Relaxed structures from a DFT study of an adlayer of PF3 on Si-terminated PtSi(011) (axes b < a < c)

They can include metastable forms and reference structures, such as a clean host or a free molecule. Learned potentials proposed many of the starting structures, and made any amorphous part.

A slab (F9P3Pt48Si48), relaxed in rev-vdW-DF2 with the first 48 atoms held:
108
Lattice="13.2958 0 0 -5.9615 11.8844 0 0 0 25" pbc="T T F"
Si 6.135 1.099 6
Si 12.101 1.52 6
Si 1.321 4.07 6
Si 7.286 4.491 6
Si -3.494 7.041 6
Si 2.472 7.462 6
Si 4.988 10.012 6
Si -2.342 10.433 6
Pt 3.877 0.831 6.859
Pt 8.06 2.352 6.859
Pt -0.938 3.802 6.859
Pt 3.245 5.323 6.859
Pt 7.544 6.773 6.859
Pt -1.569 8.294 6.859
Pt 2.729 9.744 6.859
Pt 6.912 11.265 6.859
Pt 10.164 0.376 7.21
Pt 1.167 1.826 7.21
Pt 5.35 3.347 7.21
Pt 9.648 4.797 7.21
Pt 0.535 6.318 7.21
Pt 4.834 7.768 7.21
Pt -4.279 9.289 7.21
Pt 0.019 10.739 7.21
Si 7.906 0.108 8.069
Si 10.422 2.658 8.069
Si 3.091 3.079 8.069
Si 5.607 5.629 8.069
Si -1.723 6.051 8.069
Si 0.793 8.601 8.069
Si 6.758 9.022 8.069
Si -4.021 11.572 8.069
Si 4.608 0.151 9.099
Si 7.124 2.701 9.099
Si -0.206 3.122 9.099
Si 2.31 5.672 9.099
Si 8.275 6.093 9.099
Si -2.505 8.643 9.099
Si 3.461 9.065 9.099
Si 5.977 11.615 9.099
Pt 0.567 0.984 9.958
Pt 4.866 2.433 9.958
Pt 9.049 3.955 9.958
Pt 0.051 5.405 9.958
Pt 4.234 6.926 9.958
Pt 8.533 8.376 9.958
Pt -0.58 9.897 9.958
Pt 3.719 11.347 9.958
Pt 6.939 0.47 10.268
Pt 11.163 1.96 10.269
Pt 2.143 3.433 10.28
Pt 6.367 4.938 10.26
Pt -2.687 6.417 10.268
Pt 1.542 7.906 10.274
Pt 5.808 9.372 10.252
Pt -3.259 10.878 10.274
Si 2.884 1.293 11.111
Si 8.912 1.676 11.102
Si -1.979 4.268 11.103
Si 4.144 4.607 11.13
Si 6.521 7.234 11.133
Si -0.711 7.615 11.105
Si 1.692 10.209 11.101
Si 7.797 10.539 11.103
Si -0.433 1.24 12.261
Si 5.552 1.678 12.282
Si 8.067 4.229 12.3
Si 0.766 4.61 12.257
Si 3.279 7.156 12.284
Si 9.193 7.612 12.293
Si -1.561 10.163 12.28
Si 4.427 10.547 12.257
Pt 10.563 0.986 13.043
Pt 0.949 6.93 13.03
Pt 5.225 8.387 13.042
Pt 1.547 2.439 13.061
Pt 5.745 3.978 13.053
Pt 10.027 5.429 13.076
Pt -3.881 9.898 13.078
Pt 0.398 11.364 13.074
Pt 3.634 0.466 13.229
Pt 7.852 1.963 13.228
Pt -1.234 3.406 13.216
Pt 3.041 4.874 13.213
Pt 7.256 6.392 13.227
Pt -1.78 7.91 13.229
Pt 2.443 9.334 13.205
Pt 6.707 10.814 13.221
Si -0.991 5.738 13.914
Si 2.668 11.662 13.918
Si 1.344 0.175 13.951
Si 3.858 2.745 14.2
Si 9.791 3.167 14.197
Si 4.98 6.132 14.207
Si 7.497 8.667 14.211
Si 0.171 9.099 14.179
P 0.79 0.626 16.105
P -0.367 5.444 16.08
P 3.31 11.41 16.087
F -0.553 1.374 16.413
F 0.87 4.539 16.387
F 4.598 10.579 16.395
F 9.573 0.811 16.925
F 0.002 6.706 16.926
F 1.774 1.495 16.957
F -1.425 4.781 17.023
F 2.291 10.696 17.035
F -5.335 11.275 17.052

A slab (F9P3Pt48Si48), relaxed in rev-vdW-DF2 with the first 48 atoms held:
108
Lattice="13.2958 0 0 -5.9615 11.8844 0 0 0 25" pbc="T T F"
Si 6.135 1.099 6
Si 12.101 1.52 6
Si 1.321 4.07 6
Si 7.286 4.491 6
Si -3.494 7.041 6
Si 2.472 7.462 6
Si 4.988 10.012 6
Si -2.342 10.433 6
Pt 3.877 0.831 6.859
Pt 8.06 2.352 6.859
Pt -0.938 3.802 6.859
Pt 3.245 5.323 6.859
Pt 7.544 6.773 6.859
Pt -1.569 8.294 6.859
Pt 2.729 9.744 6.859
Pt 6.912 11.265 6.859
Pt 10.164 0.376 7.21
Pt 1.167 1.826 7.21
Pt 5.35 3.347 7.21
Pt 9.648 4.797 7.21
Pt 0.535 6.318 7.21
Pt 4.834 7.768 7.21
Pt -4.279 9.289 7.21
Pt 0.019 10.739 7.21
Si 7.906 0.108 8.069
Si 10.422 2.658 8.069
Si 3.091 3.079 8.069
Si 5.607 5.629 8.069
Si -1.723 6.051 8.069
Si 0.793 8.601 8.069
Si 6.758 9.022 8.069
Si -4.021 11.572 8.069
Si 4.608 0.151 9.099
Si 7.124 2.701 9.099
Si -0.206 3.122 9.099
Si 2.31 5.672 9.099
Si 8.275 6.093 9.099
Si -2.505 8.643 9.099
Si 3.461 9.065 9.099
Si 5.977 11.615 9.099
Pt 0.567 0.984 9.958
Pt 4.866 2.433 9.958
Pt 9.049 3.955 9.958
Pt 0.051 5.405 9.958
Pt 4.234 6.926 9.958
Pt 8.533 8.376 9.958
Pt -0.58 9.897 9.958
Pt 3.719 11.347 9.958
Pt 6.957 0.461 10.256
Pt 11.18 1.965 10.256
Pt 2.131 3.432 10.263
Pt 6.365 4.933 10.274
Pt -2.677 6.404 10.269
Pt 1.553 7.909 10.284
Pt 5.797 9.383 10.27
Pt -3.269 10.873 10.273
Si 2.847 1.287 11.103
Si 8.95 1.633 11.124
Si -1.972 4.255 11.108
Si 4.112 4.64 11.098
Si 6.507 7.234 11.104
Si -0.693 7.605 11.103
Si 1.705 10.211 11.137
Si 7.775 10.583 11.1
Si 9.256 7.566 12.247
Si -0.394 1.235 12.292
Si 5.605 1.623 12.266
Si 8.107 4.171 12.295
Si 0.768 4.604 12.26
Si 3.269 7.183 12.287
Si -1.525 10.143 12.282
Si 4.397 10.571 12.283
Pt 10.578 0.986 13.037
Pt 5.777 3.95 13.036
Pt -3.86 9.893 13.036
Pt 1.56 2.435 13.084
Pt 10.034 5.402 13.091
Pt 0.945 6.926 13.056
Pt 5.222 8.385 13.074
Pt 0.434 11.343 13.057
Pt 3.6 0.418 13.21
Pt 7.881 1.892 13.222
Pt -1.219 3.398 13.219
Pt 3.055 4.922 13.226
Pt 7.268 6.359 13.207
Pt -1.765 7.888 13.222
Pt 2.462 9.344 13.218
Pt 6.709 10.863 13.222
Si 3.845 2.746 13.914
Si -0.98 5.716 13.944
Si 7.502 8.688 13.914
Si 1.328 0.166 14.191
Si 9.808 3.126 14.21
Si 5 6.123 14.188
Si 0.187 9.102 14.194
Si 2.724 11.635 14.211
P 4.43 2.493 16.097
P -0.382 5.445 16.114
P 8.136 8.405 16.078
F 5.676 1.615 16.428
F 9.394 7.531 16.392
F 0.87 4.573 16.455
F 4.767 3.773 16.929
F -4.822 9.679 16.921
F 3.366 1.829 17.034
F -1.443 4.773 17.049
F -0.052 6.724 16.953
F 7.092 7.722 17.023

A slab (F9P3Pt48Si48), relaxed in rev-vdW-DF2 with the first 48 atoms held:
108
Lattice="13.2958 0 0 -5.9615 11.8844 0 0 0 25" pbc="T T F"
Si 6.135 1.099 6
Si 12.101 1.52 6
Si 1.321 4.07 6
Si 7.286 4.491 6
Si -3.494 7.041 6
Si 2.472 7.462 6
Si 4.988 10.012 6
Si -2.342 10.433 6
Pt 3.877 0.831 6.859
Pt 8.06 2.352 6.859
Pt -0.938 3.802 6.859
Pt 3.245 5.323 6.859
Pt 7.544 6.773 6.859
Pt -1.569 8.294 6.859
Pt 2.729 9.744 6.859
Pt 6.912 11.265 6.859
Pt 10.164 0.376 7.21
Pt 1.167 1.826 7.21
Pt 5.35 3.347 7.21
Pt 9.648 4.797 7.21
Pt 0.535 6.318 7.21
Pt 4.834 7.768 7.21
Pt -4.279 9.289 7.21
Pt 0.019 10.739 7.21
Si 7.906 0.108 8.069
Si 10.422 2.658 8.069
Si 3.091 3.079 8.069
Si 5.607 5.629 8.069
Si -1.723 6.051 8.069
Si 0.793 8.601 8.069
Si 6.758 9.022 8.069
Si -4.021 11.572 8.069
Si 4.608 0.151 9.099
Si 7.124 2.701 9.099
Si -0.206 3.122 9.099
Si 2.31 5.672 9.099
Si 8.275 6.093 9.099
Si -2.505 8.643 9.099
Si 3.461 9.065 9.099
Si 5.977 11.615 9.099
Pt 0.567 0.984 9.958
Pt 4.866 2.433 9.958
Pt 9.049 3.955 9.958
Pt 0.051 5.405 9.958
Pt 4.234 6.926 9.958
Pt 8.533 8.376 9.958
Pt -0.58 9.897 9.958
Pt 3.719 11.347 9.958
Pt 6.947 0.477 10.26
Pt 11.161 1.966 10.252
Pt 2.134 3.429 10.268
Pt 6.366 4.932 10.268
Pt -2.685 6.421 10.274
Pt 1.534 7.911 10.28
Pt 5.802 9.38 10.274
Pt -3.265 10.87 10.268
Si 2.89 1.289 11.102
Si 8.93 1.644 11.133
Si -1.984 4.267 11.104
Si 4.129 4.601 11.104
Si 6.552 7.235 11.105
Si -0.711 7.614 11.111
Si 1.686 10.226 11.13
Si 7.793 10.547 11.101
Si -0.465 1.258 12.257
Si 5.551 1.679 12.3
Si 8.07 4.202 12.293
Si 0.729 4.626 12.261
Si 3.204 7.208 12.257
Si 9.211 7.618 12.28
Si -1.564 10.171 12.281
Si 4.352 10.597 12.284
Pt 10.542 1.002 13.042
Pt 1.533 2.457 13.043
Pt 5.195 8.412 13.03
Pt 5.745 3.969 13.076
Pt 10.014 5.426 13.079
Pt 0.914 6.933 13.062
Pt -3.89 9.908 13.074
Pt 0.406 11.375 13.053
Pt 3.622 0.471 13.228
Pt 7.848 1.924 13.227
Pt -1.248 3.416 13.222
Pt 3.024 4.881 13.216
Pt 7.294 6.412 13.229
Pt -1.786 7.914 13.229
Pt 2.419 9.36 13.213
Pt 6.674 10.825 13.205
Si 1.321 0.186 13.917
Si 4.999 6.144 13.915
Si -1.019 5.737 13.951
Si 3.828 2.744 14.198
Si 9.774 3.159 14.212
Si 7.483 8.689 14.178
Si 0.15 9.136 14.2
Si 2.675 11.658 14.207
P 0.805 0.642 16.086
P -0.369 5.45 16.105
P 4.457 6.577 16.079
F -0.517 1.415 16.396
F 0.905 4.589 16.415
F 3.095 7.282 16.384
F 1.816 1.489 16.927
F 5.422 7.472 16.923
F 4.334 5.337 17.026
F -0.038 6.722 16.955
F -5.335 11.292 17.031
F -1.397 4.748 17.054

A slab (F12P4Pt48Si48), relaxed in rev-vdW-DF2 with the first 48 atoms held:
112
Lattice="13.2958 0 0 -5.9615 11.8844 0 0 0 25" pbc="T T F"
Si 6.135 1.099 6
Si 12.101 1.52 6
Si 1.321 4.07 6
Si 7.286 4.491 6
Si -3.494 7.041 6
Si 2.472 7.462 6
Si 4.988 10.012 6
Si -2.342 10.433 6
Pt 3.877 0.831 6.859
Pt 8.06 2.352 6.859
Pt -0.938 3.802 6.859
Pt 3.245 5.323 6.859
Pt 7.544 6.773 6.859
Pt -1.569 8.294 6.859
Pt 2.729 9.744 6.859
Pt 6.912 11.265 6.859
Pt 10.164 0.376 7.21
Pt 1.167 1.826 7.21
Pt 5.35 3.347 7.21
Pt 9.648 4.797 7.21
Pt 0.535 6.318 7.21
Pt 4.834 7.768 7.21
Pt -4.279 9.289 7.21
Pt 0.019 10.739 7.21
Si 7.906 0.108 8.069
Si 10.422 2.658 8.069
Si 3.091 3.079 8.069
Si 5.607 5.629 8.069
Si -1.723 6.051 8.069
Si 0.793 8.601 8.069
Si 6.758 9.022 8.069
Si -4.021 11.572 8.069
Si 4.608 0.151 9.099
Si 7.124 2.701 9.099
Si -0.206 3.122 9.099
Si 2.31 5.672 9.099
Si 8.275 6.093 9.099
Si -2.505 8.643 9.099
Si 3.461 9.065 9.099
Si 5.977 11.615 9.099
Pt 0.567 0.984 9.958
Pt 4.866 2.433 9.958
Pt 9.049 3.955 9.958
Pt 0.051 5.405 9.958
Pt 4.234 6.926 9.958
Pt 8.533 8.376 9.958
Pt -0.58 9.897 9.958
Pt 3.719 11.347 9.958
Pt 6.942 0.475 10.271
Pt 11.161 1.961 10.272
Pt 2.136 3.428 10.272
Pt 6.368 4.932 10.27
Pt -2.687 6.418 10.271
Pt 1.533 7.903 10.272
Pt 5.803 9.37 10.272
Pt -3.261 10.874 10.27
Si 2.891 1.289 11.111
Si 8.911 1.676 11.11
Si -1.982 4.27 11.106
Si 4.132 4.599 11.105
Si 6.558 7.231 11.111
Si -0.717 7.618 11.11
Si 1.685 10.212 11.106
Si 7.799 10.541 11.105
Si -0.44 1.25 12.255
Si 5.547 1.685 12.288
Si 8.075 4.227 12.288
Si 0.742 4.623 12.255
Si 3.227 7.193 12.255
Si 9.214 7.627 12.288
Si -1.553 10.169 12.288
Si 4.41 10.566 12.255
Pt 10.562 0.994 13.045
Pt 1.542 2.458 13.045
Pt 0.934 6.936 13.045
Pt 5.209 8.4 13.045
Pt 5.753 3.969 13.078
Pt 10.025 5.436 13.078
Pt -3.876 9.912 13.078
Pt 0.396 11.378 13.078
Pt 3.635 0.475 13.239
Pt 7.852 1.975 13.239
Pt -1.239 3.409 13.22
Pt 3.031 4.877 13.221
Pt 7.302 6.417 13.239
Pt -1.777 7.917 13.239
Pt 2.428 9.351 13.22
Pt 6.698 10.819 13.221
Si 1.339 0.19 13.928
Si -1.003 5.737 13.928
Si 5.006 6.132 13.928
Si 2.664 11.679 13.928
Si 3.839 2.747 14.213
Si 9.791 3.176 14.213
Si 7.506 8.689 14.212
Si 0.162 9.118 14.213
P 0.804 0.635 16.09
P -0.36 5.456 16.089
P 4.473 6.576 16.091
P 3.308 11.396 16.088
F -0.54 1.378 16.4
F 0.907 4.587 16.395
F 3.129 7.319 16.402
F 4.576 10.527 16.394
F 9.609 0.779 16.942
F 1.788 1.505 16.943
F -0.021 6.724 16.942
F 5.456 7.446 16.943
F -1.391 4.757 17.039
F 4.312 5.34 17.039
F 2.277 10.697 17.038
F -5.318 11.283 17.039

A slab (F12P4Pt48Si48), relaxed in rev-vdW-DF2 with the first 48 atoms held:
112
Lattice="13.2958 0 0 -5.9615 11.8844 0 0 0 25" pbc="T T F"
Si 6.135 1.099 6
Si 12.101 1.52 6
Si 1.321 4.07 6
Si 7.286 4.491 6
Si -3.494 7.041 6
Si 2.472 7.462 6
Si 4.988 10.012 6
Si -2.342 10.433 6
Pt 3.877 0.831 6.859
Pt 8.06 2.352 6.859
Pt -0.938 3.802 6.859
Pt 3.245 5.323 6.859
Pt 7.544 6.773 6.859
Pt -1.569 8.294 6.859
Pt 2.729 9.744 6.859
Pt 6.912 11.265 6.859
Pt 10.164 0.376 7.21
Pt 1.167 1.826 7.21
Pt 5.35 3.347 7.21
Pt 9.648 4.797 7.21
Pt 0.535 6.318 7.21
Pt 4.834 7.768 7.21
Pt -4.279 9.289 7.21
Pt 0.019 10.739 7.21
Si 7.906 0.108 8.069
Si 10.422 2.658 8.069
Si 3.091 3.079 8.069
Si 5.607 5.629 8.069
Si -1.723 6.051 8.069
Si 0.793 8.601 8.069
Si 6.758 9.022 8.069
Si -4.021 11.572 8.069
Si 4.608 0.151 9.099
Si 7.124 2.701 9.099
Si -0.206 3.122 9.099
Si 2.31 5.672 9.099
Si 8.275 6.093 9.099
Si -2.505 8.643 9.099
Si 3.461 9.065 9.099
Si 5.977 11.615 9.099
Pt 0.567 0.984 9.958
Pt 4.866 2.433 9.958
Pt 9.049 3.955 9.958
Pt 0.051 5.405 9.958
Pt 4.234 6.926 9.958
Pt 8.533 8.376 9.958
Pt -0.58 9.897 9.958
Pt 3.719 11.347 9.958
Pt 2.132 3.445 10.242
Pt 1.575 7.92 10.243
Pt 6.94 0.466 10.283
Pt 11.183 1.977 10.296
Pt 6.364 4.939 10.259
Pt -2.655 6.376 10.276
Pt 5.793 9.379 10.267
Pt -3.274 10.886 10.277
Si -0.688 7.605 11.048
Si 2.851 1.305 11.117
Si 8.925 1.676 11.099
Si 4.127 4.607 11.11
Si 6.497 7.234 11.107
Si 1.687 10.211 11.106
Si 7.765 10.589 11.104
Si -1.922 4.241 11.27
Si 9.184 7.554 12.239
Si -0.475 1.283 12.277
Si 5.522 1.631 12.286
Si 8.056 4.216 12.257
Si 0.708 4.614 12.321
Si 3.278 7.146 12.288
Si -1.573 10.148 12.281
Si 4.401 10.551 12.264
Pt 0.937 6.938 12.898
Pt 10.52 1.028 13.028
Pt 1.544 2.427 12.97
Pt 5.744 3.943 13.018
Pt -3.925 9.91 13.014
Pt 10.018 5.376 13.082
Pt -1.851 7.874 13.088
Pt 5.192 8.377 13.097
Pt 0.35 11.319 13.134
Pt 3.582 0.428 13.206
Pt 7.806 1.937 13.204
Pt 3.041 4.841 13.191
Pt 7.228 6.371 13.22
Pt 2.424 9.349 13.205
Pt 6.66 10.884 13.218
Pt -1.193 3.506 13.611
Si 7.465 8.705 13.933
Si 2.644 11.657 13.939
Si 1.311 0.181 14.133
Si 3.843 2.721 14.193
Si 9.63 3.219 14.216
Si 4.948 6.081 14.198
Si 0.136 8.916 14.191
Si -0.937 5.993 14.259
P -0.689 2.993 15.767
P 7.971 8.409 16.134
P 3.297 11.473 16.119
P -0.085 7.394 16.188
F 12.418 1.514 16.274
F 0.746 3.259 16.336
F 9.06 7.363 16.508
F 4.562 10.621 16.456
F 9.589 0.91 16.883
F -1.527 3.712 16.888
F -4.831 9.645 16.948
F 0.414 6.098 17.014
F -1.41 7.713 17.012
F 6.789 7.926 17.033
F 0.904 8.338 17.062
F 2.264 10.838 17.097

A slab (F12P4Pt48Si48), relaxed in rev-vdW-DF2 with the first 48 atoms held:
112
Lattice="13.2958 0 0 -5.9615 11.8844 0 0 0 25" pbc="T T F"
Si 6.135 1.099 6
Si 12.101 1.52 6
Si 1.321 4.07 6
Si 7.286 4.491 6
Si -3.494 7.041 6
Si 2.472 7.462 6
Si 4.988 10.012 6
Si -2.342 10.433 6
Pt 3.877 0.831 6.859
Pt 8.06 2.352 6.859
Pt -0.938 3.802 6.859
Pt 3.245 5.323 6.859
Pt 7.544 6.773 6.859
Pt -1.569 8.294 6.859
Pt 2.729 9.744 6.859
Pt 6.912 11.265 6.859
Pt 10.164 0.376 7.21
Pt 1.167 1.826 7.21
Pt 5.35 3.347 7.21
Pt 9.648 4.797 7.21
Pt 0.535 6.318 7.21
Pt 4.834 7.768 7.21
Pt -4.279 9.289 7.21
Pt 0.019 10.739 7.21
Si 7.906 0.108 8.069
Si 10.422 2.658 8.069
Si 3.091 3.079 8.069
Si 5.607 5.629 8.069
Si -1.723 6.051 8.069
Si 0.793 8.601 8.069
Si 6.758 9.022 8.069
Si -4.021 11.572 8.069
Si 4.608 0.151 9.099
Si 7.124 2.701 9.099
Si -0.206 3.122 9.099
Si 2.31 5.672 9.099
Si 8.275 6.093 9.099
Si -2.505 8.643 9.099
Si 3.461 9.065 9.099
Si 5.977 11.615 9.099
Pt 0.567 0.984 9.958
Pt 4.866 2.433 9.958
Pt 9.049 3.955 9.958
Pt 0.051 5.405 9.958
Pt 4.234 6.926 9.958
Pt 8.533 8.376 9.958
Pt -0.58 9.897 9.958
Pt 3.719 11.347 9.958
Pt 6.948 0.459 10.267
Pt 11.18 1.961 10.276
Pt 2.134 3.43 10.267
Pt 6.366 4.932 10.276
Pt -2.68 6.401 10.267
Pt 1.552 7.903 10.276
Pt 5.801 9.372 10.267
Pt -3.263 10.874 10.276
Si 2.845 1.286 11.11
Si 8.93 1.665 11.1
Si -1.969 4.257 11.11
Si 4.116 4.636 11.1
Si 6.512 7.228 11.11
Si -0.699 7.607 11.1
Si 1.698 10.199 11.11
Si 7.783 10.578 11.1
Si -0.372 1.225 12.29
Si 5.596 1.628 12.252
Si 8.11 4.196 12.29
Si 0.781 4.599 12.252
Si 3.295 7.168 12.29
Si 9.263 7.571 12.252
Si -1.519 10.139 12.29
Si 4.449 10.542 12.252
Pt 10.594 0.981 13.045
Pt 5.78 3.952 13.045
Pt 0.966 6.923 13.045
Pt -3.849 9.894 13.045
Pt 1.566 2.434 13.086
Pt 10.047 5.406 13.086
Pt 5.233 8.377 13.086
Pt 0.419 11.348 13.086
Pt 3.606 0.418 13.218
Pt 7.876 1.946 13.23
Pt -1.209 3.39 13.218
Pt 3.062 4.917 13.23
Pt 7.273 6.361 13.218
Pt -1.752 7.888 13.23
Pt 2.459 9.332 13.218
Pt 6.729 10.859 13.23
Si 3.852 2.743 13.924
Si -0.962 5.714 13.924
Si 7.519 8.685 13.924
Si 2.705 11.657 13.924
Si 1.34 0.171 14.217
Si 9.822 3.143 14.217
Si 5.008 6.114 14.217
Si 0.193 9.085 14.217
P 4.468 2.464 16.094
P -0.344 5.436 16.094
P 8.136 8.406 16.093
P 3.323 11.378 16.094
F 5.716 1.578 16.416
F 0.904 4.552 16.416
F 9.384 7.52 16.416
F 4.572 10.493 16.416
F 9.632 0.766 16.936
F 4.816 3.735 16.937
F 0.003 6.708 16.936
F -4.812 9.678 16.937
F 3.413 1.794 17.039
F -1.398 4.767 17.04
F 7.081 7.737 17.039
F 2.269 10.709 17.04

A slab (F12P4Pt48Si48), relaxed in rev-vdW-DF2 with the first 48 atoms held:
112
Lattice="13.2958 0 0 -5.9615 11.8844 0 0 0 25" pbc="T T F"
Si 6.135 1.099 6
Si 12.101 1.52 6
Si 1.321 4.07 6
Si 7.286 4.491 6
Si -3.494 7.041 6
Si 2.472 7.462 6
Si 4.988 10.012 6
Si -2.342 10.433 6
Pt 3.877 0.831 6.859
Pt 8.06 2.352 6.859
Pt -0.938 3.802 6.859
Pt 3.245 5.323 6.859
Pt 7.544 6.773 6.859
Pt -1.569 8.294 6.859
Pt 2.729 9.744 6.859
Pt 6.912 11.265 6.859
Pt 10.164 0.376 7.21
Pt 1.167 1.826 7.21
Pt 5.35 3.347 7.21
Pt 9.648 4.797 7.21
Pt 0.535 6.318 7.21
Pt 4.834 7.768 7.21
Pt -4.279 9.289 7.21
Pt 0.019 10.739 7.21
Si 7.906 0.108 8.069
Si 10.422 2.658 8.069
Si 3.091 3.079 8.069
Si 5.607 5.629 8.069
Si -1.723 6.051 8.069
Si 0.793 8.601 8.069
Si 6.758 9.022 8.069
Si -4.021 11.572 8.069
Si 4.608 0.151 9.099
Si 7.124 2.701 9.099
Si -0.206 3.122 9.099
Si 2.31 5.672 9.099
Si 8.275 6.093 9.099
Si -2.505 8.643 9.099
Si 3.461 9.065 9.099
Si 5.977 11.615 9.099
Pt 0.567 0.984 9.958
Pt 4.866 2.433 9.958
Pt 9.049 3.955 9.958
Pt 0.051 5.405 9.958
Pt 4.234 6.926 9.958
Pt 8.533 8.376 9.958
Pt -0.58 9.897 9.958
Pt 3.719 11.347 9.958
Pt -3.243 10.888 10.241
Pt 6.944 0.463 10.254
Pt 11.168 1.97 10.252
Pt 2.128 3.428 10.276
Pt 6.375 4.952 10.299
Pt -2.69 6.416 10.251
Pt 1.549 7.913 10.286
Pt 5.824 9.355 10.278
Si 7.79 10.578 11.041
Si 2.842 1.292 11.108
Si 8.924 1.649 11.119
Si -1.977 4.263 11.094
Si 4.115 4.646 11.099
Si -0.702 7.603 11.092
Si 1.687 10.22 11.14
Si 6.549 7.218 11.271
Si -0.424 1.233 12.28
Si 5.56 1.642 12.286
Si 8.019 4.224 12.283
Si 0.748 4.575 12.262
Si 3.237 7.197 12.254
Si 9.17 7.584 12.301
Si -1.541 10.147 12.277
Si 4.331 10.562 12.263
Pt -3.887 9.909 12.895
Pt 10.522 1.004 13.001
Pt 5.718 4.001 13.025
Pt 10 5.402 13.005
Pt 0.924 6.911 13.036
Pt 1.502 2.397 13.149
Pt 5.194 8.364 13.072
Pt 6.616 10.848 13.071
Pt 0.401 11.353 13.068
Pt 3.568 0.436 13.215
Pt 7.826 1.923 13.214
Pt -1.236 3.397 13.21
Pt 3.008 4.911 13.211
Pt -1.793 7.87 13.191
Pt 2.424 9.348 13.225
Pt 7.273 6.49 13.617
Si 3.803 2.747 13.939
Si -1.01 5.718 13.932
Si 9.786 3.124 14.156
Si 4.811 6.219 14.223
Si 7.531 8.969 14.247
Si 0.142 9.083 14.19
Si 2.682 11.657 14.186
Si -4.691 11.873 14.186
P 7.777 5.986 15.771
P 4.441 2.558 16.123
P -0.424 5.466 16.11
P -4.99 10.38 16.194
F 7.595 4.51 16.288
F 9.214 6.259 16.343
F 0.853 4.627 16.438
F 5.721 1.733 16.452
F 4.741 3.882 16.896
F -0.136 6.749 16.95
F 6.946 6.714 16.891
F -1.466 4.751 17.029
F -4.311 9.142 16.973
F 6.921 10.497 16.969
F 3.414 1.897 17.09
F -4.21 11.434 17.152

A slab (F15P5Pt48Si48), relaxed in rev-vdW-DF2 with the first 48 atoms held:
116
Lattice="13.2958 0 0 -5.9615 11.8844 0 0 0 25" pbc="T T F"
Si 6.135 1.099 6
Si 12.101 1.52 6
Si 1.321 4.07 6
Si 7.286 4.491 6
Si -3.494 7.041 6
Si 2.472 7.462 6
Si 4.988 10.012 6
Si -2.342 10.433 6
Pt 3.877 0.831 6.859
Pt 8.06 2.352 6.859
Pt -0.938 3.802 6.859
Pt 3.245 5.323 6.859
Pt 7.544 6.773 6.859
Pt -1.569 8.294 6.859
Pt 2.729 9.744 6.859
Pt 6.912 11.265 6.859
Pt 10.164 0.376 7.21
Pt 1.167 1.826 7.21
Pt 5.35 3.347 7.21
Pt 9.648 4.797 7.21
Pt 0.535 6.318 7.21
Pt 4.834 7.768 7.21
Pt -4.279 9.289 7.21
Pt 0.019 10.739 7.21
Si 7.906 0.108 8.069
Si 10.422 2.658 8.069
Si 3.091 3.079 8.069
Si 5.607 5.629 8.069
Si -1.723 6.051 8.069
Si 0.793 8.601 8.069
Si 6.758 9.022 8.069
Si -4.021 11.572 8.069
Si 4.608 0.151 9.099
Si 7.124 2.701 9.099
Si -0.206 3.122 9.099
Si 2.31 5.672 9.099
Si 8.275 6.093 9.099
Si -2.505 8.643 9.099
Si 3.461 9.065 9.099
Si 5.977 11.615 9.099
Pt 0.567 0.984 9.958
Pt 4.866 2.433 9.958
Pt 9.049 3.955 9.958
Pt 0.051 5.405 9.958
Pt 4.234 6.926 9.958
Pt 8.533 8.376 9.958
Pt -0.58 9.897 9.958
Pt 3.719 11.347 9.958
Pt -2.692 6.413 10.249
Pt -3.24 10.891 10.244
Pt 6.938 0.462 10.266
Pt 11.169 1.966 10.271
Pt 2.131 3.428 10.278
Pt 6.379 4.952 10.304
Pt 1.548 7.905 10.278
Pt 5.829 9.345 10.278
Si 2.841 1.292 11.11
Si 8.907 1.68 11.104
Si -1.976 4.266 11.095
Si 4.121 4.644 11.098
Si -0.708 7.605 11.091
Si 1.685 10.206 11.111
Si 7.794 10.575 11.051
Si 6.56 7.212 11.279
Si 4.383 10.524 12.233
Si -0.403 1.227 12.281
Si 5.559 1.646 12.27
Si 8.019 4.253 12.283
Si 0.757 4.575 12.255
Si 3.262 7.182 12.253
Si 9.18 7.589 12.306
Si -1.529 10.144 12.282
Pt -3.87 9.91 12.898
Pt 10.537 0.998 13.005
Pt 5.722 4.003 13.037
Pt 10.011 5.41 13.007
Pt 0.946 6.912 13.027
Pt 1.508 2.405 13.148
Pt 5.21 8.35 13.08
Pt 6.639 10.848 13.1
Pt 0.393 11.356 13.097
Pt 3.578 0.439 13.215
Pt 7.822 1.977 13.229
Pt -1.233 3.392 13.21
Pt 3.013 4.906 13.209
Pt -1.778 7.873 13.203
Pt 2.426 9.338 13.226
Pt 7.292 6.487 13.634
Si 3.811 2.745 13.946
Si -0.992 5.717 13.915
Si 2.67 11.68 13.92
Si 9.801 3.137 14.165
Si 4.821 6.205 14.24
Si 0.15 9.073 14.203
Si -4.668 11.879 14.201
Si 7.557 8.969 14.268
P 7.791 5.972 15.785
P 4.415 2.571 16.139
P -0.382 5.473 16.093
P 3.201 11.394 16.118
P -4.847 10.351 16.185
F 7.59 4.495 16.296
F 0.891 4.622 16.407
F 9.233 6.218 16.358
F 5.652 1.691 16.51
F 4.309 10.361 16.474
F 9.65 0.749 16.933
F 4.769 3.892 16.896
F 6.971 6.702 16.914
F -0.073 6.754 16.93
F -1.417 4.769 17.029
F -4.262 9.056 16.957
F 2.039 10.892 17.035
F 3.348 1.979 17.11
F 7.14 10.601 17.059
F -3.879 11.316 17.066
